Relaxed structures from a DFT study of N on P's site next to a vacancy of In in InP (F-43m)

They can include metastable forms and reference structures, such as a clean host or a free molecule. Learned potentials proposed many of the starting structures, and made any amorphous part.

A periodic cell (In127NP127, charge -2, net moment 1 μB), relaxed in DD-r2SCAN (10.3% exact exchange):
255
Lattice="-11.784 11.784 11.784 11.784 -11.784 11.784 11.784 11.784 -11.784" pbc="T T T"
P 13.252 10.311 -10.311
P 13.255 7.367 -7.363
P 10.281 10.279 -7.356
P 7.371 13.258 -7.367
In 8.768 8.77 -5.922
In 11.764 11.763 -5.891
P 13.257 4.423 -4.423
P 10.299 7.361 -4.429
P 7.357 10.295 -4.434
P 10.311 13.252 -4.415
In 8.821 5.872 -2.971
In 5.881 8.774 -3.011
In 11.773 8.835 -2.956
In 8.831 11.768 -2.956
In 11.785 2.945 -2.947
In 14.728 5.895 -2.945
In 5.894 14.725 -2.948
P 7.368 1.469 -1.47
P 13.261 1.476 -1.476
P 4.422 4.416 -1.497
P 10.31 4.422 -1.477
P 16.205 4.419 -1.474
P 7.363 7.357 -1.486
P 13.256 7.372 -1.474
P 4.429 10.276 -1.509
P 10.312 10.31 -1.475
P 7.367 13.25 -1.478
P 4.418 16.201 -1.474
In 8.84 2.945 -0.003
In 14.735 2.941 0.003
In 2.953 2.952 -0.016
In 5.885 5.885 -0.016
In 11.783 5.894 -0.003
In 2.947 8.835 -0.011
In 8.832 8.835 -0.011
In 5.892 11.762 -0.022
In 2.944 14.726 -0.001
P -1.471 1.469 1.472
P 4.416 1.474 1.471
P 10.314 1.472 1.471
P 16.206 1.465 1.471
P 1.475 4.418 1.469
P 7.363 4.421 1.471
P 13.257 4.419 1.473
P 4.42 7.362 1.469
P 10.311 7.37 1.473
P 1.471 10.311 1.465
P 7.368 10.308 1.473
P 4.422 13.244 1.461
P 1.47 16.2 1.473
In 5.892 -2.944 2.948
In 2.942 0.001 2.946
In 8.836 0.002 2.945
In 14.727 -0.018 2.947
In 20.616 -0.016 2.941
In 0.002 2.943 2.945
In 5.889 2.948 2.946
In 11.782 2.946 2.948
In 17.681 2.941 2.938
In -2.944 5.892 2.944
In 2.946 5.891 2.947
In 8.836 5.896 2.946
In 14.73 5.895 2.947
In -0.001 8.838 2.946
In 5.894 8.836 2.945
In 11.788 8.851 2.944
In 2.945 11.781 2.944
In 8.853 11.789 2.941
In 5.897 14.725 2.938
In 2.943 17.675 2.947
In -0.014 20.617 2.944
In -2.967 11.804 2.965
In -0.015 14.732 2.951
P 7.364 -4.42 4.418
P 4.418 -1.469 4.423
P 10.314 -1.477 4.41
P 16.232 -1.481 4.387
P 1.464 1.464 4.426
P 7.363 1.475 4.423
P 13.257 1.473 4.418
P -1.469 4.42 4.419
P 4.418 4.419 4.425
P 10.306 4.42 4.423
P 16.205 4.416 4.418
P -4.417 7.366 4.417
P 1.473 7.364 4.421
P 7.373 7.373 4.426
P 13.254 7.367 4.421
P -1.475 10.312 4.416
P 4.417 10.307 4.419
P 10.342 10.34 4.428
P 1.471 13.254 4.417
P 7.363 13.25 4.417
P -1.49 16.199 4.419
P 4.421 16.2 4.418
P 13.18 -4.343 4.453
In 5.892 -5.888 5.897
In 14.784 -2.959 5.864
In 2.941 -2.94 5.899
In 8.844 -2.949 5.89
In 5.887 0.007 5.904
In 11.787 -0.007 5.89
In 17.673 -0.011 5.874
In -2.942 2.944 5.895
In 2.939 2.944 5.904
In 8.831 2.95 5.904
In 14.725 2.945 5.896
In -5.888 5.892 5.893
In 0.006 5.887 5.903
In 5.894 5.898 5.904
In 11.778 5.896 5.899
In -2.938 8.834 5.897
In 2.951 8.831 5.903
In 8.858 8.857 5.893
In -5.875 11.803 5.901
In 0.003 11.775 5.897
In 5.894 11.78 5.895
In -2.966 14.713 5.901
In 2.946 14.725 5.893
In -0.014 17.669 5.883
P 16.226 -4.509 7.275
P 10.328 -4.433 7.344
P 13.271 -1.491 7.344
P -4.435 16.206 7.341
P 4.422 -4.407 7.376
P 1.476 -1.463 7.378
P 7.37 -1.471 7.369
P 4.42 1.481 7.381
P 10.308 1.468 7.369
P 16.206 1.469 7.36
P -4.413 4.421 7.369
P 1.475 4.418 7.378
P 7.356 4.417 7.381
P 13.244 4.415 7.376
P -1.466 7.364 7.372
P 4.42 7.362 7.378
P 10.301 7.361 7.378
P 16.199 7.365 7.361
P -4.414 10.303 7.367
P 1.474 10.303 7.372
P 7.369 10.31 7.369
P -1.466 13.251 7.367
P 4.416 13.251 7.369
In 8.848 -5.894 8.829
In 14.729 -5.891 8.799
In 11.789 -2.952 8.824
In 14.731 -0.011 8.829
In 14.726 5.893 8.839
In -5.892 8.836 8.837
In 11.786 8.849 8.828
In -2.94 11.778 8.84
In 8.854 11.791 8.827
In -5.878 14.715 8.809
In 5.896 14.727 8.836
In 5.888 -2.922 8.859
In 2.938 0.025 8.87
In 8.824 0.014 8.857
In 0.002 2.939 8.86
In 11.76 2.95 8.859
In 5.862 2.976 8.882
In -2.928 5.884 8.853
In 2.945 5.892 8.876
In 8.812 5.899 8.87
In 0.021 8.816 8.866
In 5.898 8.835 8.86
In 2.953 11.765 8.853
P 10.345 -7.375 10.275
P 7.371 -4.418 10.307
P 13.263 -4.425 10.298
P 10.313 -1.475 10.303
P 4.428 -1.437 10.345
P 7.35 1.487 10.33
P 13.255 1.466 10.307
P -1.456 4.427 10.329
P 10.275 4.409 10.345
P -4.422 7.36 10.308
P 1.477 7.361 10.344
P 13.249 7.365 10.31
P -7.368 10.312 10.307
P -1.47 10.307 10.312
P 4.411 10.293 10.329
P 10.311 10.31 10.309
P 7.371 13.255 10.306
P 1.491 1.507 10.351
P 4.404 4.434 10.361
P 7.331 7.347 10.351
In 8.859 -8.839 11.762
In 5.895 -5.89 11.783
In 11.786 -5.894 11.773
In 2.945 -2.932 11.788
In 8.829 -2.932 11.787
In 0.001 0.015 11.78
In 11.77 0.008 11.787
In -2.928 2.938 11.78
In -5.887 5.886 11.787
In 11.769 5.892 11.788
In -8.841 8.839 11.781
In -2.941 8.827 11.782
In 8.823 8.836 11.78
In -5.891 11.781 11.781
In 0.011 11.778 11.782
In 5.899 11.765 11.78
In 5.86 0.078 11.855
In 8.759 2.977 11.855
In 2.86 3.066 11.908
In 0.097 5.804 11.864
In 5.772 5.978 11.907
In 3.033 8.74 11.864
P 7.377 -7.369 13.245
P 10.311 -4.418 13.249
P -1.472 7.344 13.226
P 1.494 10.309 13.226
P 4.421 -4.416 13.257
P 1.478 -1.46 13.261
P 7.357 -1.457 13.259
P -1.462 1.478 13.266
P 10.294 1.48 13.259
P 4.409 1.575 13.329
P -4.412 4.415 13.255
P 7.262 4.428 13.329
P -7.366 7.364 13.257
P 10.297 7.36 13.261
P -4.419 10.308 13.255
P 7.359 10.299 13.266
P 1.624 4.618 13.463
P 4.219 7.214 13.463
In 0.091 3.017 14.628
In 5.821 8.746 14.628
In 5.889 -2.932 14.735
In 2.948 0.041 14.73
In -2.929 5.895 14.731
In 8.796 5.889 14.73
In -0.01 8.848 14.66
In 5.712 3.125 14.962
P 4.422 -1.457 16.203
P 7.343 1.494 16.193
P 1.538 1.567 16.193
P -1.466 4.39 16.171
P 7.271 7.299 16.193
N 4.661 4.177 16.44
In 3.196 3.103 17.48
In 5.734 5.641 17.48
In 0.068 0.069 17.645
In 0.013 5.837 17.648
In 2.952 -2.932 17.667
In -2.936 2.949 17.658
P 1.476 -1.461 19.139
P -1.458 1.48 19.134
P 4.415 1.488 19.125
P -4.416 4.416 19.144
P 1.562 4.395 19.059
In 2.965 0.016 20.597
In 0.063 2.956 20.557
P 1.481 1.474 22.082
In 0.003 0.005 23.557

A periodic cell (In127NP127, charge -3), relaxed in DD-r2SCAN (10.3% exact exchange):
255
Lattice="-11.784 11.784 11.784 11.784 -11.784 11.784 11.784 11.784 -11.784" pbc="T T T"
P 13.251 10.313 -10.314
P 10.312 10.316 -7.364
P 7.371 13.256 -7.366
In 5.891 5.893 -5.892
In 8.838 8.84 -5.894
In 5.894 11.784 -5.892
P 7.364 4.419 -4.416
P 4.418 7.365 -4.414
P 10.311 7.366 -4.417
P 7.375 10.321 -4.413
P 4.417 13.257 -4.418
In 5.887 2.949 -2.934
In 11.777 2.947 -2.938
In 2.943 5.884 -2.935
In 8.834 5.897 -2.934
In 14.728 5.893 -2.944
In 5.899 8.84 -2.935
In 11.788 8.846 -2.946
In 2.945 11.779 -2.938
In 8.861 11.806 -2.947
In 5.894 14.73 -2.943
P 7.365 1.479 -1.465
P 13.254 1.476 -1.47
P 4.418 4.42 -1.461
P 10.305 4.419 -1.465
P 16.204 4.417 -1.473
P 1.477 7.366 -1.465
P 7.363 7.365 -1.461
P 13.252 7.363 -1.468
P 4.417 10.307 -1.465
P 10.314 10.316 -1.47
P 1.47 13.253 -1.467
P 7.364 13.256 -1.468
P 4.413 16.193 -1.463
In 5.883 0.018 0.018
In 11.775 0.009 0.009
In 2.941 2.944 0.021
In 14.722 2.947 0.006
In 20.618 2.931 -0.01
In 8.815 2.969 0.033
In 0.014 5.885 0.018
In 5.891 5.892 0.042
In 11.766 5.901 0.018
In 2.973 8.81 0.035
In 8.84 8.842 0.021
In 0.013 11.77 0.019
In 5.898 11.77 0.018
In 2.947 14.707 0.022
In 5.892 17.673 0.001
In 2.937 20.622 -0.005
P 7.365 -1.465 1.479
P 13.254 -1.47 1.476
P -1.474 1.471 1.472
P 4.43 1.493 1.493
P 10.304 1.479 1.479
P 16.205 1.47 1.471
P 1.488 4.432 1.491
P 7.36 4.423 1.507
P 13.249 4.419 1.479
P -1.439 7.374 1.506
P 4.426 7.357 1.511
P 10.29 7.353 1.493
P 1.487 10.297 1.49
P 7.351 10.295 1.491
P 4.409 13.222 1.506
P -1.472 13.255 1.473
P 1.468 16.204 1.472
P 7.366 16.196 1.473
In 5.887 -2.935 2.949
In 11.777 -2.939 2.948
In 2.941 0.02 2.944
In 14.722 0.006 2.948
In 20.618 -0.011 2.932
In 0.019 2.944 2.944
In 17.676 2.945 2.945
In 14.718 5.897 2.95
In 11.763 8.842 2.944
In 8.84 11.765 2.944
In 2.943 17.674 2.946
In -0.023 20.62 2.923
In 8.815 0.032 2.969
In 5.812 3.043 3.043
In 11.751 2.969 2.969
In 3.047 5.798 3.041
In -2.93 5.89 2.95
In 8.74 5.972 3.043
In 5.985 8.736 3.041
In 0.079 8.807 3.016
In 2.977 11.704 3.016
In -2.932 11.773 2.95
In 0.01 14.715 2.95
In 5.894 14.713 2.95
P 7.364 -4.417 4.419
P 4.418 -1.461 4.42
P 10.305 -1.465 4.419
P 16.204 -1.473 4.417
P 1.488 1.491 4.433
P 7.36 1.507 4.424
P 13.249 1.479 4.419
P -1.456 4.423 4.424
P 10.276 4.423 4.424
P 16.2 4.419 4.419
P -4.416 7.366 4.42
P 13.245 7.365 4.42
P -1.457 10.302 4.423
P 10.293 10.295 4.433
P 1.481 13.24 4.423
P 7.36 13.24 4.424
P -1.473 16.202 4.412
P 4.418 16.199 4.42
P 1.462 19.154 4.409
P 1.575 7.354 4.484
P 4.429 10.208 4.484
P 4.598 4.593 4.594
P 7.19 7.185 4.594
In 3.047 3.041 5.798
In 8.743 8.736 5.798
In 5.891 -5.892 5.893
In 2.943 -2.935 5.884
In 8.834 -2.935 5.897
In 14.728 -2.945 5.894
In 0.014 0.018 5.885
In 5.892 0.042 5.892
In 11.766 0.018 5.901
In 14.718 2.949 5.897
In -2.93 2.95 5.89
In -5.892 5.893 5.893
In 0.051 5.893 5.893
In 11.742 5.892 5.892
In -2.929 8.832 5.899
In 14.719 8.84 5.884
In 5.891 11.733 5.893
In 0.023 11.761 5.913
In 11.765 11.77 5.885
In -2.945 14.729 5.892
In 2.952 14.713 5.899
In 8.833 14.713 5.89
In -0.001 17.676 5.89
In 8.74 3.043 5.972
In 3.133 8.65 6.121
P 7.19 4.593 7.185
P 4.418 -4.414 7.366
P 10.311 -4.418 7.366
P 1.477 -1.465 7.367
P 7.363 -1.461 7.365
P 13.252 -1.469 7.363
P -1.439 1.505 7.374
P 4.426 1.511 7.357
P 10.29 1.493 7.353
P -4.416 4.42 7.366
P 13.245 4.42 7.365
P 1.575 4.483 7.355
P -1.453 7.366 7.366
P 10.272 7.357 7.357
P 16.197 7.365 7.366
P 7.3 10.208 7.355
P -4.417 10.311 7.364
P 1.498 10.286 7.353
P 13.248 10.307 7.367
P 4.417 13.236 7.366
P 10.278 13.222 7.374
P -7.367 13.257 7.367
P -1.471 13.254 7.363
P 1.473 16.201 7.364
P 7.364 16.199 7.366
N 4.163 7.62 7.621
In 5.985 3.041 8.737
In 8.743 5.798 8.737
In 3.133 6.12 8.651
In 5.663 8.65 8.651
In 8.838 -5.894 8.841
In 5.899 -2.935 8.84
In 11.788 -2.946 8.846
In 2.973 0.034 8.811
In 8.84 0.02 8.843
In 11.763 2.944 8.843
In 0.079 3.016 8.807
In -2.929 5.899 8.832
In 14.719 5.884 8.84
In -5.894 8.839 8.84
In 0.028 8.849 8.85
In 11.749 8.81 8.811
In 8.768 11.704 8.807
In -2.948 11.79 8.846
In 2.934 11.755 8.85
In 5.884 14.713 8.832
P 4.429 4.483 10.208
P 7.3 7.354 10.208
P 13.251 -10.315 10.313
P 10.312 -7.364 10.316
P 7.375 -4.414 10.321
P 4.417 -1.465 10.307
P 10.314 -1.471 10.317
P 1.487 1.49 10.297
P 7.351 1.491 10.295
P -1.457 4.423 10.303
P 10.293 4.432 10.296
P -4.417 7.363 10.311
P 1.498 7.353 10.286
P 13.248 7.366 10.307
P -7.363 10.315 10.316
P -1.476 10.314 10.314
P 4.431 10.286 10.286
P 10.294 10.297 10.297
P 7.36 13.24 10.303
In 2.977 3.016 11.705
In 5.891 5.893 11.733
In 8.767 8.807 11.705
In 5.894 -5.892 11.785
In 2.946 -2.938 11.779
In 8.861 -2.948 11.806
In 0.013 0.019 11.771
In 5.898 0.018 11.77
In -2.932 2.95 11.774
In 8.84 2.944 11.765
In 0.023 5.913 11.761
In 11.765 5.885 11.77
In -2.948 8.845 11.79
In 2.934 8.849 11.755
In 5.87 11.761 11.761
In 11.765 11.77 11.771
P 4.409 1.506 13.223
P 1.481 4.423 13.241
P 7.36 4.423 13.24
P 4.417 7.366 13.236
P 10.278 7.374 13.223
P 7.36 10.302 13.241
P 7.371 -7.366 13.257
P 4.417 -4.418 13.257
P 1.47 -1.468 13.254
P 7.364 -1.468 13.256
P -1.472 1.473 13.256
P -7.367 7.366 13.257
P -1.471 7.363 13.255
In 5.894 -2.943 14.73
In 2.947 0.022 14.707
In 0.01 2.95 14.716
In 5.894 2.95 14.714
In -2.945 5.892 14.729
In 2.952 5.899 14.713
In 8.833 5.89 14.714
In 5.884 8.832 14.713
P 4.413 -1.463 16.193
P 1.468 1.472 16.204
P 7.366 1.472 16.196
P -1.473 4.412 16.202
P 4.418 4.42 16.199
P 1.473 7.363 16.201
P 7.364 7.366 16.199
In 5.892 0.001 17.674
In 2.943 2.946 17.674
In -0.001 5.889 17.676
P 1.462 4.409 19.155
In 2.937 -0.005 20.622
In -0.023 2.923 20.621

A periodic cell (In127NP127, charge -2, net moment 1 μB), relaxed in r2SCAN:
255
Lattice="-11.8135 11.8135 11.8135 11.8135 -11.8135 11.8135 11.8135 11.8135 -11.8135" pbc="T T T"
P 13.285 10.337 -10.337
P 13.288 7.386 -7.381
P 10.306 10.305 -7.374
P 7.389 13.291 -7.385
In 8.789 8.792 -5.937
In 11.793 11.793 -5.906
P 13.29 4.434 -4.433
P 10.324 7.38 -4.44
P 7.375 10.322 -4.444
P 10.337 13.286 -4.425
In 11.815 2.952 -2.954
In 8.842 5.887 -2.979
In 14.765 5.91 -2.952
In 5.894 8.796 -3.021
In 11.802 8.857 -2.964
In 8.852 11.797 -2.964
In 5.909 14.762 -2.955
P 7.386 1.473 -1.474
P 13.294 1.479 -1.479
P 4.432 4.427 -1.501
P 10.335 4.433 -1.481
P 16.245 4.431 -1.477
P 7.38 7.375 -1.491
P 13.289 7.39 -1.477
P 4.44 10.302 -1.513
P 10.337 10.336 -1.478
P 7.385 13.284 -1.481
P 4.429 16.241 -1.478
In 14.772 2.948 0.003
In 2.96 2.96 -0.017
In 8.862 2.952 -0.002
In 5.899 5.9 -0.016
In 11.812 5.909 -0.003
In 2.953 8.857 -0.012
In 8.853 8.856 -0.012
In 5.906 11.791 -0.022
In 2.951 14.761 -0.002
P -1.475 1.473 1.476
P 4.427 1.478 1.474
P 10.339 1.476 1.475
P 16.247 1.469 1.476
P 1.478 4.429 1.473
P 7.381 4.432 1.474
P 13.29 4.43 1.477
P 4.43 7.381 1.473
P 10.336 7.388 1.476
P 1.474 10.337 1.469
P 7.386 10.334 1.476
P 4.433 13.277 1.465
P 1.473 16.24 1.476
In 20.667 -0.015 2.949
In 17.725 2.948 2.946
In 8.875 11.819 2.949
In 5.912 14.762 2.945
In 5.907 -2.952 2.956
In 2.949 0.002 2.953
In 8.861 -0.001 2.952
In 14.764 -0.019 2.954
In 0.002 2.951 2.952
In 5.905 2.955 2.953
In 11.811 2.953 2.956
In -2.951 5.907 2.952
In 2.954 5.906 2.954
In 8.858 5.911 2.953
In 14.767 5.909 2.955
In -0.001 8.86 2.954
In 5.909 8.858 2.952
In 11.817 8.873 2.951
In -2.974 11.834 2.973
In 2.953 11.811 2.952
In -0.014 14.77 2.959
In 2.951 17.719 2.955
In -0.014 20.67 2.951
P 7.383 -4.431 4.43
P 13.255 -4.396 4.419
P 4.429 -1.472 4.434
P 10.344 -1.484 4.421
P 16.269 -1.486 4.401
P 1.467 1.468 4.437
P 7.383 1.477 4.433
P 13.29 1.476 4.43
P -1.473 4.431 4.431
P 4.43 4.43 4.437
P 10.332 4.431 4.434
P 16.246 4.427 4.43
P -4.428 7.385 4.428
P 1.477 7.382 4.433
P 7.391 7.392 4.437
P 13.287 7.385 4.432
P -1.479 10.338 4.427
P 4.428 10.333 4.431
P 10.368 10.367 4.44
P 1.475 13.288 4.428
P 7.382 13.284 4.429
P -1.493 16.24 4.43
P 4.432 16.241 4.43
In 5.907 -5.902 5.911
In 8.868 -2.957 5.904
In 14.807 -2.983 5.862
In 2.948 -2.947 5.914
In 5.903 0.007 5.919
In 11.817 -0.008 5.904
In 17.715 -0.012 5.889
In -2.95 2.951 5.91
In 2.946 2.951 5.919
In 8.853 2.957 5.919
In 14.762 2.952 5.911
In -5.903 5.906 5.908
In 0.006 5.901 5.918
In 5.908 5.913 5.919
In 11.807 5.911 5.914
In -2.945 8.856 5.913
In 2.958 8.854 5.918
In 8.88 8.88 5.908
In -5.89 11.832 5.916
In 0.004 11.805 5.913
In 5.908 11.81 5.91
In -2.973 14.75 5.916
In 2.953 14.762 5.908
In -0.014 17.714 5.898
P 16.264 -4.518 7.291
P 4.433 -4.418 7.394
P 10.359 -4.445 7.357
P 1.48 -1.466 7.398
P 7.389 -1.474 7.388
P 13.305 -1.5 7.357
P 4.431 1.485 7.4
P 10.334 1.471 7.388
P 16.246 1.473 7.379
P -4.424 4.432 7.388
P 1.479 4.429 7.397
P 7.375 4.429 7.4
P 13.277 4.426 7.394
P -1.469 7.382 7.392
P 4.43 7.381 7.397
P 10.326 7.38 7.398
P 16.239 7.383 7.38
P -4.425 10.329 7.386
P 1.477 10.329 7.392
P 7.387 10.336 7.388
P -1.47 13.285 7.386
P 4.428 13.284 7.388
P -4.448 16.248 7.358
In 8.874 -5.909 8.847
In 14.765 -5.906 8.819
In 11.819 -2.959 8.844
In 14.769 -0.015 8.847
In 11.816 8.871 8.85
In 8.875 11.821 8.85
In -5.893 14.752 8.831
In 5.903 -2.93 8.882
In 2.945 0.026 8.893
In 8.846 0.014 8.879
In 0.002 2.948 8.883
In 5.876 2.983 8.905
In 11.789 2.957 8.882
In -2.935 5.899 8.876
In 2.951 5.908 8.9
In 8.834 5.914 8.893
In 14.763 5.908 8.861
In 0.021 8.839 8.889
In -5.906 8.858 8.86
In 5.912 8.858 8.883
In -2.948 11.807 8.863
In 2.961 11.795 8.876
In 5.911 14.764 8.858
P 10.371 -7.394 10.301
P 7.392 -4.429 10.33
P 13.296 -4.436 10.323
P 10.339 -1.479 10.328
P 13.289 1.467 10.33
P -4.433 7.379 10.335
P 13.283 7.384 10.336
P -7.387 10.338 10.332
P -1.474 10.333 10.338
P 10.337 10.336 10.335
P 7.389 13.288 10.333
P 4.439 -1.441 10.371
P 1.495 1.512 10.379
P 7.369 1.491 10.357
P -1.459 4.438 10.357
P 4.414 4.446 10.389
P 10.3 4.42 10.371
P 1.479 7.38 10.372
P 7.347 7.365 10.379
P 4.421 10.318 10.357
In 8.882 -8.86 11.791
In 5.912 -5.905 11.811
In 11.816 -5.907 11.802
In 2.952 -2.94 11.817
In 8.852 -2.94 11.816
In 0.001 0.015 11.811
In 11.799 0.008 11.816
In -2.936 2.946 11.811
In -5.902 5.901 11.817
In 11.799 5.907 11.817
In -2.947 8.849 11.813
In -8.862 8.861 11.811
In 8.845 8.859 11.811
In -5.906 11.811 11.811
In 0.01 11.807 11.813
In 5.913 11.795 11.811
In 5.875 0.079 11.885
In 8.781 2.985 11.885
In 2.868 3.074 11.94
In 0.094 5.822 11.897
In 5.786 5.991 11.94
In 3.037 8.765 11.897
P 7.396 -7.387 13.278
P 4.433 -4.427 13.289
P 10.336 -4.428 13.283
P 1.481 -1.463 13.295
P 7.376 -1.46 13.292
P -1.465 1.483 13.3
P 10.32 1.484 13.292
P -4.423 4.426 13.289
P -7.384 7.383 13.29
P -1.475 7.366 13.262
P 10.323 7.378 13.295
P -4.43 10.334 13.288
P 1.494 10.334 13.262
P 7.377 10.325 13.3
P 4.42 1.58 13.364
P 7.28 4.44 13.365
P 1.627 4.633 13.501
P 4.226 7.232 13.501
In 0.089 3.026 14.668
In 5.833 8.77 14.668
In 0.003 8.856 14.712
In 5.903 -2.939 14.772
In 2.954 0.041 14.768
In -2.935 5.909 14.767
In 8.818 5.905 14.768
In 5.726 3.133 15.002
P 4.433 -1.46 16.243
P 7.361 1.499 16.234
P 1.542 1.572 16.234
P -1.468 4.404 16.215
P 7.287 7.318 16.234
N 4.661 4.199 16.471
In 3.202 3.115 17.525
In 5.745 5.657 17.525
In 2.959 -2.94 17.712
In 0.068 0.07 17.69
In -2.942 2.958 17.702
In 0.028 5.865 17.675
P 1.564 4.409 19.105
P 1.48 -1.464 19.187
P -1.462 1.484 19.182
P 4.425 1.494 19.172
P -4.427 4.427 19.192
In 2.973 0.018 20.648
In 0.063 2.966 20.606
P 1.484 1.479 22.136
In 0.003 0.006 23.615
